Relaxed surfaces of La2Ac4O6Te3 (Fmmm)

Miller indices refer to the conventional cell with roughly a = 5.9 Å, b = 17.8 Å, c = 13.4 Å. A slab's termination, or an adsorbate's site, needn't be the most stable one. Unless it was free, the lattice is the bulk crystal's, which may come from another functional.

A (001) slab (16 Ac, 8 La, 24 O and 12 Te atoms), relaxed in r2SCAN+rVV10:
60
Lattice="5.9385 0 0 0 17.8227 0 0 0 29.188" pbc="T T F"
Te 0 0 8.232
Te 0 6.053 8.236
Te 0 11.77 8.236
Ac 0 2.972 9.955
Ac 2.969 5.979 9.978
Ac 2.969 11.844 9.978
Ac 0 14.851 9.955
La 2.969 0 10.086
La 0 8.911 10.129
O 1.517 1.487 11.238
O 4.421 1.487 11.238
O 1.521 4.415 11.228
O 4.418 4.415 11.228
O 1.521 13.408 11.228
O 4.418 13.408 11.228
O 1.517 16.336 11.238
O 4.421 16.336 11.238
O 1.527 7.495 11.284
O 4.411 7.495 11.284
O 1.527 10.327 11.284
O 4.411 10.327 11.284
La 0 0 12.328
Ac 0 5.94 12.448
Ac 0 11.883 12.448
La 2.969 8.911 12.533
Ac 2.969 2.959 12.577
Ac 2.969 14.864 12.577
Te 2.969 0 14.588
Te 0 2.931 14.591
Te 2.969 5.98 14.597
Te 0 8.911 14.6
Te 2.969 11.842 14.597
Te 0 14.892 14.591
Ac 0 5.952 16.611
Ac 0 11.87 16.611
La 0 0 16.655
Ac 2.969 2.971 16.74
Ac 2.969 14.851 16.74
La 2.969 8.911 16.86
O 1.442 1.416 17.904
O 4.496 1.416 17.904
O 1.452 7.424 17.95
O 4.487 7.424 17.95
O 1.452 10.398 17.95
O 4.487 10.398 17.95
O 1.442 16.407 17.904
O 4.496 16.407 17.904
O 1.448 4.497 17.96
O 4.49 4.497 17.96
O 1.448 13.326 17.96
O 4.49 13.326 17.96
La 2.969 0 19.059
La 0 8.911 19.102
Ac 0 2.933 19.21
Ac 2.969 5.939 19.233
Ac 2.969 11.883 19.233
Ac 0 14.89 19.21
Te 2.969 2.859 20.952
Te 2.969 8.911 20.956
Te 2.969 14.964 20.952

A (001) slab (8 Ac, 4 La, 12 O and 6 Te atoms), relaxed in r2SCAN+rVV10 with the first 12 atoms held:
30
Lattice="5.9385 0 0 -2.9692 8.9114 0 0 0 27.1122" pbc="T T F"
Te 0 0 12.518
Te 2.969 2.925 12.518
Te 0 5.987 12.518
Ac 0 2.957 14.594
Ac 2.969 5.955 14.594
La 2.969 0 14.687
O 1.485 1.445 15.865
O 4.454 1.445 15.865
O -1.485 4.456 15.865
O 1.485 4.456 15.865
O -1.485 7.467 15.865
O 1.485 7.467 15.865
Ac 2.969 2.952 7.992
Ac 0 5.96 7.992
La 0 0 8.185
O 1.497 1.455 9.216
O 4.441 1.455 9.216
O -1.485 4.456 9.169
O 1.485 4.456 9.169
O -1.472 7.457 9.216
O 1.472 7.457 9.216
La 2.969 0 10.506
Ac 0 2.972 10.561
Ac 2.969 5.939 10.561
La 0 0 17.103
Ac 2.969 2.958 17.239
Ac 0 5.954 17.239
Te 2.969 0 19.214
Te 0.001 2.777 19.163
Te 2.968 6.135 19.163

A (133) slab (16 Ac, 8 La, 24 O and 12 Te atoms), relaxed in r2SCAN+rVV10:
60
Lattice="11.1426 0 0 -4.0215 10.3947 0 0 0 26.5464" pbc="T T F"
O 3.112 0.309 8.013
O 5.533 3.863 7.977
O 7.897 7.383 8.041
Ac 5.095 1.582 8.694
Te 8.814 1.561 8.676
Ac 1.186 1.704 8.658
Te 0.026 5.117 8.741
Ac 7.485 5.071 8.728
Ac 3.587 5.203 8.653
Te 2.429 8.525 8.728
La -1.369 8.57 8.76
La 6.02 8.603 8.775
O 3.177 2.908 9.422
O 5.564 6.395 9.481
O -3.228 9.825 9.485
O 0.855 1.969 11.008
O 3.229 5.452 11.016
O 5.607 8.846 11.038
Ac -1.128 3.339 11.626
Ac 3.624 10.231 11.613
Te 6.388 3.29 11.675
Te -2.407 6.719 11.721
La 1.306 6.743 11.683
Te -0.004 10.155 11.675
La 5.093 6.675 11.84
Ac 2.778 3.203 11.883
Ac -3.619 10.119 11.92
O 9.61 1.061 12.525
O 0.848 4.551 12.545
O 3.219 7.931 12.506
O 7.202 0.151 14.021
O 9.571 3.675 14.04
O 0.8 7.055 14.001
Ac 5.267 1.487 14.626
La 7.697 4.932 14.706
Ac -1.13 8.403 14.663
Te 4.054 4.887 14.825
Ac 9.166 1.375 14.933
Te 1.651 1.451 14.871
La 0.342 4.863 14.864
Ac 2.776 8.267 14.921
Te 6.402 8.316 14.871
O 7.183 2.76 15.508
O -1.581 6.154 15.53
O 0.793 9.637 15.539
O 4.876 1.781 17.062
O 7.226 5.211 17.066
O -1.529 8.698 17.124
La 3.017 3.036 17.786
La 6.77 3.003 17.771
Te -0.781 3.082 17.819
Te 1.621 6.489 17.805
Ac 5.306 6.535 17.819
Ac -1.939 6.403 17.894
Ac 0.461 9.902 17.888
Ac -3.447 10.024 17.853
Te 3.977 10.045 17.871
O 2.557 0.902 18.533
O 4.893 4.223 18.505
O 7.257 7.743 18.569

A (113) slab (12 Ac, 6 La, 18 O and 9 Te atoms), relaxed in r2SCAN+rVV10:
45
Lattice="9.393 0 0 -2.8158 10.7809 0 0 0 25.7274" pbc="T T F"
O -1.086 7.916 8.088
Te 1.831 2.758 8.157
Ac -0.075 10.149 8.158
Ac 0.711 6.461 8.517
O 1.661 8.558 8.519
O 4.904 9.524 9.112
La 8.543 0.917 9.416
Te 7.486 4.397 9.465
La 6.527 8.002 9.539
O -1.855 10.143 9.73
O 3.805 0.149 10.139
Ac 4.676 2.505 10.374
Te 3.689 5.937 10.527
Ac 2.909 9.377 10.459
O 6.603 0.939 10.742
O -0.012 1.542 11.469
Ac 0.926 3.829 11.57
Te -0.084 7.351 11.714
Ac 1.946 0.072 11.874
O 2.851 2.337 11.988
O 5.66 3.112 12.554
La 6.622 5.268 12.823
La 7.471 1.617 12.905
Te 5.639 8.833 12.864
O -0.96 3.772 13.173
O 1.849 4.547 13.74
Ac 2.754 6.812 13.854
Te 1.968 10.315 14.013
Ac 3.774 3.055 14.157
O 4.712 5.342 14.258
O 7.49 5.946 14.985
Te 1.011 0.948 15.2
Ac -1.025 8.289 15.269
Ac 0.024 4.379 15.354
O 0.895 6.736 15.588
O 3.739 7.522 15.997
La 4.751 9.664 16.189
Te 6.607 2.487 16.263
La 5.55 5.967 16.312
O 6.373 8.141 16.616
Ac 3.989 0.423 17.21
O 0.223 9.107 17.208
Te 2.869 4.127 17.57
Ac 1.96 7.516 17.57
O 2.97 9.75 17.639

A (011) slab (8 Ac, 4 La, 12 O and 6 Te atoms), relaxed in r2SCAN+rVV10 with the first 10 atoms held:
30
Lattice="5.9385 0 0 0 11.1455 0 0 0 24.886" pbc="T T F"
Ac 0 0.506 11.402
O 1.485 2.468 11.518
O 4.454 2.468 11.518
Te 0 8.041 11.518
Ac 0 4.43 11.634
O 1.485 0.061 13.326
O 4.454 0.061 13.326
Te 2.969 5.702 13.274
La 2.969 9.344 13.252
Ac 2.969 2.033 13.434
Te 0 1.822 7.913
La 0 5.377 8.013
O 1.382 7.253 8.075
O 4.556 7.253 8.075
Ac 0 9.082 8.274
Ac 2.969 2.807 9.588
O 1.507 4.873 9.674
O 4.432 4.873 9.674
La 2.969 6.799 9.716
Te 2.969 10.327 9.83
Te 0 3.306 15.046
Ac 0 6.885 15.017
O 1.473 8.906 15.112
O 4.465 8.906 15.112
La 0 10.848 15.129
Ac 2.969 4.635 16.573
O 1.589 6.456 16.773
O 4.35 6.456 16.773
Te 2.969 0.788 16.86
Ac 2.969 8.422 16.912
